Relaxed structures from a DFT study of these cases:
- tetrakis(dimethylamido)hafnium adsorbed on a full inhibitor layer of butylamine (bound by BuNH2 → C4H10N* + ½ H2; 6.1 per nm²) on bare Cu(111)
- the reaction [C4H10N]* + Hf(NMe2)4 → NMe2* + [C4H10N]Hf(NMe2)3 (Hf(NMe2)4 = tetrakis(dimethylamido)hafnium) at a full inhibitor layer of butylamine (bound by BuNH2 → C4H10N* + ½ H2; 6.1 per nm²) on bare Cu(111)
- the reaction Hf(NMe2)4 → Hf(NMe2)3* + NMe2* (Hf(NMe2)4 = tetrakis(dimethylamido)hafnium) at a full inhibitor layer of butylamine (bound by BuNH2 → C4H10N* + ½ H2; 6.1 per nm²) on bare Cu(111)
- the reaction Hf(NMe2)4 → C8H23HfN4* + H* (by C-H scission; Hf(NMe2)4 = tetrakis(dimethylamido)hafnium) at a full inhibitor layer of butylamine (bound by BuNH2 → C4H10N* + ½ H2; 6.1 per nm²) on bare Cu(111)
- tetrakis(dimethylamido)hafnium adsorbed on a full inhibitor layer of butylamine (bound by BuNH2 → C4H10N* + ½ H2; 6.1 per nm²), less one molecule per cell, on bare Cu(111)
- the reaction [C4H10N]* + Hf(NMe2)4 → NMe2* + [C4H10N]Hf(NMe2)3 (Hf(NMe2)4 = tetrakis(dimethylamido)hafnium) at a full inhibitor layer of butylamine (bound by BuNH2 → C4H10N* + ½ H2; 6.1 per nm²), less one molecule per cell, on bare Cu(111)
- the reaction Hf(NMe2)4 → C8H23HfN4* + H* (by C-H scission; Hf(NMe2)4 = tetrakis(dimethylamido)hafnium) at a full inhibitor layer of butylamine (bound by BuNH2 → C4H10N* + ½ H2; 6.1 per nm²), less one molecule per cell, on bare Cu(111)
- the reaction Hf(NMe2)4 → Hf(NMe2)3* + NMe2* (Hf(NMe2)4 = tetrakis(dimethylamido)hafnium) at a full inhibitor layer of butylamine (bound by BuNH2 → C4H10N* + ½ H2; 6.1 per nm²), less one molecule per cell, on bare Cu(111)

They can include metastable forms and reference structures, such as a clean host or a free molecule. Learned potentials proposed many of the starting structures, and made any amorphous part.

A slab (C40Cu108H104HfN12), relaxed in r2SCAN+rVV10 with the first 54 atoms held:
265
Lattice="13.0813 0 0 -6.5407 11.3288 0 0 0 32.5" pbc="T T F"
Cu 2.907 0 6
Cu 7.267 0 6
Cu 11.628 0 6
Cu 0.727 1.259 6
Cu 5.087 1.259 6
Cu 9.448 1.259 6
Cu -1.454 2.518 6
Cu 2.907 2.518 6
Cu 7.267 2.518 6
Cu 0.727 3.776 6
Cu 5.087 3.776 6
Cu 9.448 3.776 6
Cu -1.454 5.035 6
Cu 2.907 5.035 6
Cu 7.267 5.035 6
Cu -3.634 6.294 6
Cu 0.727 6.294 6
Cu 5.087 6.294 6
Cu -1.454 7.553 6
Cu 2.907 7.553 6
Cu 7.267 7.553 6
Cu -3.634 8.811 6
Cu 0.727 8.811 6
Cu 5.087 8.811 6
Cu -5.814 10.07 6
Cu -1.453 10.07 6
Cu 2.907 10.07 6
Cu 1.454 0 8.056
Cu 5.814 0 8.056
Cu 10.174 0 8.056
Cu -0.727 1.259 8.056
Cu 3.634 1.259 8.056
Cu 7.994 1.259 8.056
Cu 1.454 2.518 8.056
Cu 5.814 2.518 8.056
Cu 10.174 2.518 8.056
Cu -0.727 3.776 8.056
Cu 3.634 3.776 8.056
Cu 7.994 3.776 8.056
Cu -2.907 5.035 8.056
Cu 1.454 5.035 8.056
Cu 5.814 5.035 8.056
Cu -0.727 6.294 8.056
Cu 3.634 6.294 8.056
Cu 7.994 6.294 8.056
Cu -2.907 7.553 8.056
Cu 1.454 7.553 8.056
Cu 5.814 7.553 8.056
Cu -5.087 8.811 8.056
Cu -0.727 8.811 8.056
Cu 3.634 8.811 8.056
Cu -2.907 10.07 8.056
Cu 1.454 10.07 8.056
Cu 5.814 10.07 8.056
Cu 4.325 0.021 10.128
Cu 8.697 0.011 10.144
Cu 13.046 0.019 10.118
Cu 2.165 1.236 10.074
Cu 6.528 1.233 10.083
Cu 10.888 1.237 10.081
Cu 0.03 2.512 10.119
Cu 4.394 2.5 10.125
Cu 8.754 2.497 10.12
Cu 2.155 3.791 10.12
Cu 6.515 3.791 10.126
Cu 10.88 3.799 10.118
Cu -0.004 5.027 10.095
Cu 4.349 5.007 10.076
Cu 8.708 5.01 10.074
Cu -2.155 6.28 10.116
Cu 2.201 6.264 10.106
Cu 6.577 6.272 10.125
Cu -0.034 7.555 10.105
Cu 4.363 7.562 10.079
Cu 8.691 7.573 10.119
Cu -2.197 8.789 10.075
Cu 2.177 8.804 10.052
Cu 6.524 8.788 10.079
Cu -4.335 10.057 10.123
Cu 0.008 10.077 10.08
Cu 4.381 10.055 10.143
Cu 2.898 2.507 11.996
Cu 7.26 2.487 11.998
Cu 11.626 2.516 12.002
Cu 5.081 6.28 11.993
Cu 9.442 6.282 11.991
Cu 7.243 10.049 11.994
Cu -1.46 10.06 11.995
Cu 0.768 6.363 12.063
Cu 2.909 7.569 12.101
Cu 0.74 8.823 12.101
Cu 2.867 10.002 12.068
Cu 11.626 0.005 12.243
Cu 0.719 1.288 12.218
Cu 9.452 1.263 12.244
Cu 0.747 3.814 12.239
Cu 5.1 3.782 12.249
Cu 9.477 3.787 12.218
Cu -1.432 5.074 12.227
Cu 2.916 5.076 12.242
Cu -1.421 7.583 12.235
Cu 7.275 7.552 12.243
Cu -3.636 8.828 12.24
Cu 2.906 0.012 12.252
Cu 5.085 1.263 12.259
Cu 7.278 5.038 12.255
Cu 5.069 8.816 12.261
Cu 0.739 11.319 12.27
N 1.741 0.577 13.768
N 6.131 0.574 13.804
N 10.502 0.567 13.793
N 3.955 4.339 13.78
N 8.356 4.32 13.771
N -0.329 4.484 13.776
N -2.582 8.113 13.768
N 6.155 8.11 13.783
H 3.459 3.547 14.172
H 7.932 3.485 14.161
H -0.792 3.71 14.242
H -3.018 7.284 14.157
H 5.64 7.333 14.183
H -5.299 11.112 14.155
H -0.811 11.06 14.202
H 3.497 11.097 14.221
H 1.258 5.565 14.679
H -0.296 6.392 14.713
H 3.235 1.627 14.831
H 12.096 1.566 14.768
H 6.288 2.441 14.773
H 10.558 2.443 14.779
H 5.492 5.331 14.844
C 0.178 5.403 14.814
H 8.519 6.146 14.822
H 7.709 9.143 14.774
H -2.487 9.938 14.836
C 2.155 1.422 14.898
C 6.608 1.398 14.925
C 11.005 1.439 14.868
H 1.64 2.396 14.86
C 8.878 5.108 14.9
H 9.98 5.145 14.868
C 4.403 5.175 14.905
H 3.932 6.171 14.852
C -2.086 8.914 14.898
C 6.635 8.932 14.904
H -0.987 8.994 14.857
H 6.113 9.903 14.923
H 7.71 1.4 14.965
H 0.796 0.46 16.242
C 1.856 0.747 16.227
H 4.964 0.913 16.208
C 4.062 4.539 16.243
C 8.433 4.522 16.23
C -0.087 4.853 16.204
H 6.944 7.256 16.198
C 6.421 8.222 16.232
C -2.486 8.297 16.229
H 9.612 0.746 16.342
C 6.061 0.899 16.256
C 10.699 0.884 16.251
H 8.714 3.459 16.255
H 4.537 3.55 16.294
H 0.382 3.864 16.283
H 2.978 4.36 16.279
H 7.336 4.548 16.273
H -1.167 4.684 16.312
H -2.115 7.263 16.259
H 5.353 7.988 16.332
H -3.581 8.231 16.27
H -4.114 11.138 16.279
H 4.604 11.212 16.338
H -0.192 11.175 16.379
H 1.481 5.9 17.246
H -0.806 1.923 17.283
H 6.354 2.762 17.294
H 10.74 2.762 17.296
C 0.4 5.74 17.341
H -0.059 6.732 17.251
H -5.158 9.318 17.316
C 2.163 1.603 17.447
C 11.195 1.769 17.388
H 3.206 1.933 17.405
H 1.564 2.52 17.406
H -2.976 5.185 17.407
C 4.479 5.378 17.444
H 5.561 5.547 17.411
H 8.753 6.287 17.414
H 4.02 6.369 17.36
C -1.964 9.057 17.44
H -0.872 9.125 17.369
H -2.332 10.089 17.41
C 6.531 1.695 17.468
C 9.011 5.224 17.451
C 6.882 9.008 17.451
H 6.306 9.939 17.524
H 7.618 1.587 17.575
H 2.663 9.948 17.578
H 2.879 8.202 17.752
C 3.1 9.172 18.226
H 4.182 9.31 18.23
H 4.758 1.394 18.681
C 0.081 5.143 18.707
H 7.348 7.303 18.708
C 6.753 8.219 18.746
H 0.847 0.581 18.836
C 1.897 0.88 18.761
C 10.89 1.191 18.764
C 5.84 1.276 18.758
H 8.818 3.566 18.839
H 0.548 4.16 18.823
H 3.015 4.609 18.85
C 8.532 4.619 18.765
H 7.442 4.668 18.847
C 4.097 4.753 18.779
H -0.997 5.005 18.833
H -1.959 7.391 18.831
C -2.35 8.411 18.764
H -4.038 11.301 18.841
H 11.393 0.23 18.907
H 9.818 1.015 18.891
H 4.569 3.776 18.907
H 5.718 7.928 18.943
H -3.436 8.354 18.872
H 0.639 9.843 18.936
H 6.032 0.226 18.991
H 0.826 8.095 19.163
H 0.434 5.777 19.524
H 2.127 1.512 19.622
H 6.18 1.874 19.606
H 11.217 1.861 19.563
H 8.955 5.143 19.625
H 4.406 5.385 19.616
H 7.096 8.806 19.598
H -1.959 8.975 19.614
C 1.128 9.078 19.557
N 2.57 9.244 19.563
H 7.952 0.583 20.529
H 0.709 9.162 20.571
H 2.441 6.669 21.037
H 6.956 10.44 21.042
H 8.808 1.933 21.289
H 12.089 0.129 21.381
C 8.301 0.975 21.486
Hf 3.216 9.518 21.474
H 6.79 7.972 21.624
N 5.237 9.411 21.743
C 6.098 10.575 21.718
N 9.18 0.025 22.126
H 7.416 1.197 22.103
H 1.036 6.499 22.104
C 2.112 6.736 22.079
H 5.259 7.385 22.295
C 5.931 8.246 22.253
H 2.631 5.944 22.642
N 2.388 8.049 22.621
H 6.51 10.795 22.717
H 10.245 1.455 23.269
H 6.317 8.419 23.27
C 9.689 0.512 23.391
H 3.837 11.115 23.839
C 1.943 8.173 23.99
H 8.882 0.697 24.117
H 0.862 7.987 24.087
H 2.138 9.179 24.372
H 2.455 7.457 24.653

A slab (C40Cu108H104HfN12), relaxed in r2SCAN+rVV10 with the first 54 atoms held:
265
Lattice="13.0813 0 0 -6.5407 11.3288 0 0 0 32.5" pbc="T T F"
Cu 2.907 0 6
Cu 7.267 0 6
Cu 11.628 0 6
Cu 0.727 1.259 6
Cu 5.087 1.259 6
Cu 9.448 1.259 6
Cu -1.454 2.518 6
Cu 2.907 2.518 6
Cu 7.267 2.518 6
Cu 0.727 3.776 6
Cu 5.087 3.776 6
Cu 9.448 3.776 6
Cu -1.454 5.035 6
Cu 2.907 5.035 6
Cu 7.267 5.035 6
Cu -3.634 6.294 6
Cu 0.727 6.294 6
Cu 5.087 6.294 6
Cu -1.454 7.553 6
Cu 2.907 7.553 6
Cu 7.267 7.553 6
Cu -3.634 8.811 6
Cu 0.727 8.811 6
Cu 5.087 8.811 6
Cu -5.814 10.07 6
Cu -1.453 10.07 6
Cu 2.907 10.07 6
Cu 1.454 0 8.056
Cu 5.814 0 8.056
Cu 10.174 0 8.056
Cu -0.727 1.259 8.056
Cu 3.634 1.259 8.056
Cu 7.994 1.259 8.056
Cu 1.454 2.518 8.056
Cu 5.814 2.518 8.056
Cu 10.174 2.518 8.056
Cu -0.727 3.776 8.056
Cu 3.634 3.776 8.056
Cu 7.994 3.776 8.056
Cu -2.907 5.035 8.056
Cu 1.454 5.035 8.056
Cu 5.814 5.035 8.056
Cu -0.727 6.294 8.056
Cu 3.634 6.294 8.056
Cu 7.994 6.294 8.056
Cu -2.907 7.553 8.056
Cu 1.454 7.553 8.056
Cu 5.814 7.553 8.056
Cu -5.087 8.811 8.056
Cu -0.727 8.811 8.056
Cu 3.634 8.811 8.056
Cu -2.907 10.07 8.056
Cu 1.454 10.07 8.056
Cu 5.814 10.07 8.056
Cu 2.172 8.796 10.032
Cu 4.33 0.021 10.12
Cu 13.045 0.021 10.124
Cu 2.162 1.235 10.073
Cu 6.534 1.232 10.076
Cu 10.889 1.234 10.077
Cu 0.034 2.51 10.126
Cu 4.39 2.502 10.119
Cu 8.759 2.497 10.119
Cu 2.149 3.795 10.122
Cu 6.516 3.795 10.119
Cu 10.881 3.8 10.119
Cu -0.006 5.02 10.099
Cu 4.343 5.008 10.074
Cu 8.709 5.01 10.075
Cu -2.151 6.282 10.117
Cu 2.199 6.273 10.13
Cu 6.572 6.275 10.122
Cu -0.027 7.559 10.129
Cu 4.346 7.569 10.097
Cu 8.689 7.571 10.118
Cu -2.196 8.786 10.076
Cu 6.52 8.789 10.078
Cu -4.335 10.054 10.116
Cu 0.024 10.065 10.095
Cu 2.163 11.327 10.145
Cu 4.372 10.053 10.151
Cu 2.891 2.512 11.992
Cu 7.269 2.503 11.991
Cu 11.62 2.502 11.996
Cu -3.63 6.287 11.993
Cu 5.072 6.284 11.992
Cu -1.451 10.062 11.992
Cu 7.25 10.054 11.993
Cu 0.748 6.33 12.08
Cu 2.864 9.988 12.082
Cu 2.918 0.015 12.218
Cu 7.265 0.006 12.24
Cu 11.623 -0.001 12.248
Cu 0.717 1.281 12.242
Cu 5.088 1.287 12.233
Cu 9.451 1.257 12.228
Cu 5.114 3.799 12.223
Cu 9.477 3.786 12.226
Cu -1.435 5.085 12.225
Cu 7.284 5.057 12.241
Cu 2.901 7.558 12.167
Cu 7.285 7.557 12.237
Cu -3.634 8.825 12.227
Cu 0.741 8.812 12.165
Cu 0.739 3.801 12.266
Cu 2.907 5.062 12.258
Cu -1.422 7.589 12.259
Cu 5.098 8.808 12.254
H 2.184 8.812 13.151
N 10.443 0.492 13.788
N 1.782 0.561 13.765
N 6.167 0.644 13.781
N 3.986 4.33 13.773
N -0.416 4.386 13.79
N 8.374 4.389 13.776
N 6.175 8.109 13.793
N -2.583 8.166 13.786
H -0.959 3.603 14.145
H 3.567 3.493 14.161
H 7.91 3.586 14.183
H -2.996 7.345 14.214
H 5.678 7.317 14.185
H 3.42 11.011 14.171
H -5.214 11.073 14.157
H -0.827 11.172 14.206
H 7.776 1.624 14.749
H -2.538 10.07 14.697
H 1.989 2.4 14.78
H 6.227 2.486 14.829
H 9.994 5.264 14.836
H 1.031 5.537 14.817
H 3.976 6.165 14.83
H 8.508 6.232 14.807
H 7.722 9.125 14.811
H 3.408 1.347 14.884
C 10.885 1.328 14.912
C 2.305 1.351 14.887
C 6.689 1.485 14.867
H 11.972 1.496 14.852
H 10.41 2.323 14.857
C 4.425 5.161 14.902
C 8.894 5.203 14.885
H 5.52 5.295 14.876
C 6.642 8.932 14.916
C -2.134 9.057 14.861
H -1.035 9.148 14.857
H 6.139 9.913 14.915
C -0.001 5.183 14.957
H -0.624 6.087 15.058
H 0.509 3.447 16.103
C 1.81 0.805 16.217
C 6.405 0.855 16.219
H 8.795 3.562 16.244
C -0.117 4.341 16.221
H 2.944 4.385 16.234
C 4.032 4.532 16.228
C 8.482 4.614 16.223
C 6.384 8.238 16.245
H -3.658 8.407 16.224
C -2.574 8.577 16.235
H 1.413 8.656 16.162
H -4.515 11.059 16.242
H 9.467 0.524 16.306
H 5.326 0.663 16.278
C 10.551 0.702 16.26
H 0.716 0.892 16.256
H 4.479 3.53 16.284
H -1.151 3.978 16.285
H 7.385 4.604 16.277
H 6.922 7.28 16.251
H 5.317 7.983 16.296
H 4.492 11.045 16.321
H 0.352 11.199 16.258
H -2.119 7.595 16.435
H -0.031 7.781 16.957
C 0.929 8.263 17.052
H -1.156 9.837 17.232
H -2.776 10.485 17.191
H 10.513 2.552 17.348
C -2.209 9.562 17.336
H 3.522 1.396 17.376
C 2.43 1.475 17.435
C 10.989 1.568 17.434
C 6.827 1.683 17.422
H 7.911 1.836 17.402
H 12.065 1.753 17.357
H 2.218 2.547 17.405
H 6.384 2.682 17.35
H -2.942 5.295 17.414
C 4.447 5.342 17.447
C 9.042 5.327 17.447
H 5.516 5.575 17.379
H 3.925 6.307 17.434
H 8.771 6.388 17.41
H 3.466 8.61 17.43
H -5.26 9.339 17.41
C 0.234 5.039 17.528
H 1.251 5.444 17.476
C 6.768 9.049 17.476
H 6.203 9.99 17.483
H -0.429 5.904 17.654
H 2.661 10.085 18.004
N 1.532 8.319 18.237
C 2.812 9.022 18.207
H 0.721 3.239 18.637
C 6.426 1.04 18.743
C 0.089 4.12 18.735
C 8.539 4.71 18.747
C -2.435 9.027 18.737
H 0.853 0.938 18.83
C 1.943 0.882 18.751
H 5.341 0.904 18.8
C 10.671 0.977 18.799
H 4.661 3.656 18.796
H 8.875 3.673 18.847
H -0.943 3.774 18.837
C 4.165 4.631 18.762
H 7.446 4.7 18.775
H 7.153 7.391 18.824
C 6.533 8.291 18.776
H -4.322 11.156 18.832
H 11.151 0.002 18.929
H 6.881 0.05 18.863
H 9.594 0.838 18.926
H 3.093 4.462 18.901
H 5.493 7.966 18.86
H -1.76 8.191 18.935
H -3.454 8.653 18.877
H 3.34 8.921 19.159
H -1.8 6.095 19.391
H -2.246 9.791 19.496
H 2.368 1.407 19.611
H 11.019 1.626 19.607
H 6.727 1.657 19.594
H 4.519 5.22 19.611
H 8.887 5.26 19.623
H 0.361 4.628 19.663
H 6.768 8.905 19.65
Hf 1.047 7.882 20.28
C -1.767 6.175 20.477
H -2.667 6.716 20.804
H 2.852 10.395 20.766
H -1.828 5.156 20.885
N -0.567 6.842 20.921
H 8.205 0.348 20.983
H 4.056 8.58 21.059
N 0.885 9.72 21.135
N 2.661 6.993 21.159
H 4.776 6.971 21.156
C 1.958 10.675 21.326
H -0.652 11.139 21.406
H 3.349 5.027 21.514
H 1.595 5.212 21.545
C 3.935 7.59 21.502
H -1.132 9.461 21.682
C 2.534 5.699 21.812
C -0.317 10.174 21.811
C -0.502 6.86 22.379
H 2.239 10.76 22.386
H 4.042 7.705 22.591
H 0.385 7.402 22.734
H -0.446 5.844 22.793
H -1.379 7.358 22.814
H 2.572 5.793 22.908
H -0.148 10.312 22.89

A slab (C40Cu108H104HfN12), relaxed in r2SCAN+rVV10 with the first 54 atoms held:
265
Lattice="13.0813 0 0 -6.5407 11.3288 0 0 0 32.5" pbc="T T F"
Cu 2.907 0 6
Cu 7.267 0 6
Cu 11.628 0 6
Cu 0.727 1.259 6
Cu 5.087 1.259 6
Cu 9.448 1.259 6
Cu -1.454 2.518 6
Cu 2.907 2.518 6
Cu 7.267 2.518 6
Cu 0.727 3.776 6
Cu 5.087 3.776 6
Cu 9.448 3.776 6
Cu -1.454 5.035 6
Cu 2.907 5.035 6
Cu 7.267 5.035 6
Cu -3.634 6.294 6
Cu 0.727 6.294 6
Cu 5.087 6.294 6
Cu -1.454 7.553 6
Cu 2.907 7.553 6
Cu 7.267 7.553 6
Cu -3.634 8.811 6
Cu 0.727 8.811 6
Cu 5.087 8.811 6
Cu -5.814 10.07 6
Cu -1.453 10.07 6
Cu 2.907 10.07 6
Cu 1.454 0 8.056
Cu 5.814 0 8.056
Cu 10.174 0 8.056
Cu -0.727 1.259 8.056
Cu 3.634 1.259 8.056
Cu 7.994 1.259 8.056
Cu 1.454 2.518 8.056
Cu 5.814 2.518 8.056
Cu 10.174 2.518 8.056
Cu -0.727 3.776 8.056
Cu 3.634 3.776 8.056
Cu 7.994 3.776 8.056
Cu -2.907 5.035 8.056
Cu 1.454 5.035 8.056
Cu 5.814 5.035 8.056
Cu -0.727 6.294 8.056
Cu 3.634 6.294 8.056
Cu 7.994 6.294 8.056
Cu -2.907 7.553 8.056
Cu 1.454 7.553 8.056
Cu 5.814 7.553 8.056
Cu -5.087 8.811 8.056
Cu -0.727 8.811 8.056
Cu 3.634 8.811 8.056
Cu -2.907 10.07 8.056
Cu 1.454 10.07 8.056
Cu 5.814 10.07 8.056
Cu 2.174 8.8 10.033
Cu 4.327 0.022 10.124
Cu 13.045 0.021 10.124
Cu 2.163 1.234 10.075
Cu 6.532 1.231 10.079
Cu 10.888 1.235 10.08
Cu 0.032 2.51 10.12
Cu 4.393 2.502 10.123
Cu 8.756 2.495 10.121
Cu 2.154 3.794 10.116
Cu 6.515 3.793 10.123
Cu 10.877 3.799 10.116
Cu -0.006 5.023 10.089
Cu 4.347 5.008 10.076
Cu 8.707 5.008 10.075
Cu -2.154 6.283 10.111
Cu 2.204 6.275 10.123
Cu 6.575 6.275 10.124
Cu -0.028 7.564 10.122
Cu 4.349 7.571 10.096
Cu 8.689 7.573 10.12
Cu -2.198 8.788 10.075
Cu 6.521 8.79 10.079
Cu -4.334 10.057 10.121
Cu 0.021 10.068 10.095
Cu 8.702 0 10.154
Cu 4.372 10.055 10.155
Cu 2.896 2.512 11.992
Cu 7.264 2.495 11.996
Cu 11.623 2.51 11.996
Cu 5.076 6.286 11.994
Cu 9.447 6.283 11.989
Cu -1.456 10.06 11.993
Cu 7.251 10.055 11.997
Cu 0.751 6.336 12.058
Cu 2.867 9.996 12.094
Cu 2.913 0.014 12.241
Cu 0.722 1.287 12.233
Cu 5.084 1.281 12.243
Cu 9.454 1.255 12.242
Cu 0.748 3.807 12.233
Cu 5.108 3.795 12.24
Cu 9.47 3.783 12.226
Cu -1.441 5.077 12.21
Cu 2.915 5.069 12.248
Cu 7.278 5.05 12.245
Cu -1.424 7.587 12.243
Cu 2.905 7.565 12.159
Cu 7.285 7.554 12.244
Cu -3.634 8.83 12.234
Cu 0.742 8.816 12.158
Cu 7.263 0.007 12.253
Cu 11.625 0.004 12.251
Cu 5.101 8.814 12.254
H 2.182 8.809 13.147
N 1.768 0.58 13.777
N 6.132 0.598 13.794
N 10.491 0.553 13.808
N 3.972 4.342 13.784
N 8.343 4.338 13.777
N -0.356 4.455 13.755
N -2.586 8.134 13.778
N 6.172 8.112 13.796
H 3.517 3.523 14.17
H 7.887 3.524 14.172
H -0.846 3.679 14.188
H -3.02 7.306 14.169
H 5.654 7.332 14.185
H -5.269 11.116 14.169
H -0.862 11.111 14.19
H 3.481 11.089 14.239
H 1.177 5.578 14.695
H 3.343 1.514 14.843
H 7.718 1.542 14.836
H 12.06 1.606 14.76
H 10.497 2.435 14.782
C 0.11 5.344 14.833
H 3.95 6.18 14.838
H 8.492 6.173 14.816
H -0.422 6.308 14.801
H 7.707 9.162 14.792
H -2.521 9.981 14.806
C 2.248 1.396 14.902
C 6.626 1.413 14.913
C 10.975 1.445 14.872
H 1.813 2.407 14.851
H 6.178 2.42 14.875
C 8.86 5.138 14.896
C 4.403 5.178 14.914
H 9.961 5.186 14.861
H 5.496 5.317 14.89
C 6.637 8.934 14.921
C -2.12 8.959 14.901
H -1.02 9.042 14.889
H 6.103 9.899 14.947
C 1.887 0.76 16.235
C 6.292 0.768 16.249
H 0.437 3.738 16.207
H 2.922 4.371 16.228
C 4.005 4.552 16.242
C 8.43 4.556 16.234
C -0.113 4.688 16.182
H 7 7.272 16.222
C 6.435 8.214 16.246
H -3.648 8.279 16.237
C -2.554 8.37 16.234
H 0.796 0.632 16.281
H 5.209 0.592 16.285
C 10.706 0.904 16.27
H 8.715 3.496 16.257
H 4.48 3.565 16.32
H -1.176 4.424 16.257
H 7.333 4.577 16.294
H -2.163 7.346 16.304
H 5.378 7.93 16.326
H -4.227 11.077 16.259
H 0.225 11.106 16.292
H 9.629 0.706 16.371
H 4.673 11.265 16.382
H -0.856 2.078 17.235
H 10.647 2.825 17.217
H 1.338 5.794 17.327
H -0.265 6.492 17.329
H 3.451 1.656 17.41
C 11.158 1.867 17.361
H 1.957 2.559 17.409
H 6.272 2.587 17.4
H -2.962 5.224 17.384
C 9.025 5.265 17.442
C 0.273 5.539 17.379
H 8.77 6.328 17.401
H 3.849 6.359 17.388
C -2.093 9.172 17.442
H -1.008 9.312 17.392
H -5.226 9.394 17.355
H -2.522 10.18 17.399
C 2.361 1.542 17.452
C 6.708 1.583 17.466
H 7.794 1.73 17.453
C 4.361 5.391 17.461
H 5.434 5.613 17.453
C 6.833 9.021 17.474
H 6.2 9.914 17.544
H 1.271 8.458 17.578
H 3.762 8.547 17.995
H 3.119 10.198 17.961
C 3.385 9.365 18.619
C -0.031 4.849 18.703
H 7.429 7.368 18.749
C 1.195 8.51 18.66
H 0.875 0.797 18.844
H 5.214 0.785 18.825
C 1.962 0.891 18.77
C 6.298 0.929 18.779
C 10.906 1.376 18.779
H 8.846 3.62 18.848
H 0.472 3.879 18.767
H 2.911 4.508 18.814
H -1.104 4.665 18.813
C 3.983 4.718 18.775
C 8.559 4.672 18.766
H -2.049 7.506 18.833
C 6.738 8.215 18.763
C -2.459 8.52 18.769
H 9.852 1.125 18.928
H 4.509 3.766 18.895
H 7.469 4.72 18.855
H 5.735 7.804 18.899
H -3.542 8.438 18.887
H -4.156 11.215 18.859
H 0.221 11.272 18.886
H 11.491 0.48 19
H 0.287 8.189 19.152
H 4.188 9.695 19.279
N 2.227 8.936 19.392
H 11.178 2.139 19.514
H 2.307 1.477 19.626
H 6.589 1.543 19.636
H 8.989 5.205 19.619
H 4.228 5.349 19.634
H 0.297 5.451 19.553
H 6.978 8.824 19.638
H -2.072 9.096 19.615
H 9.043 1.277 21.069
H 7.715 0.133 21.244
H 5.267 6.821 21.241
H -0.903 7.296 21.206
H 5.076 8.574 21.202
H 0.763 6.738 21.387
Hf 2.285 8.989 21.518
C 8.606 0.532 21.748
C 4.923 7.686 21.827
C -0.035 7.311 21.879
H 11.29 0.646 22.005
N 3.001 10.795 22.061
N 3.534 7.563 22.222
N 0.408 8.664 22.167
H -1.509 9.551 22.172
H 3.55 5.468 22.501
H 8.263 1.057 22.651
H 5.587 7.785 22.698
C 4.215 11.282 22.671
H -0.305 6.764 22.794
C -0.615 9.459 22.805
H 4.883 10.452 22.907
C 3.304 6.395 23.04
H -0.245 10.464 23.016
H 2.259 6.34 23.35
H 10.549 0.493 23.606
H -0.933 9.012 23.757
H 3.922 6.416 23.949
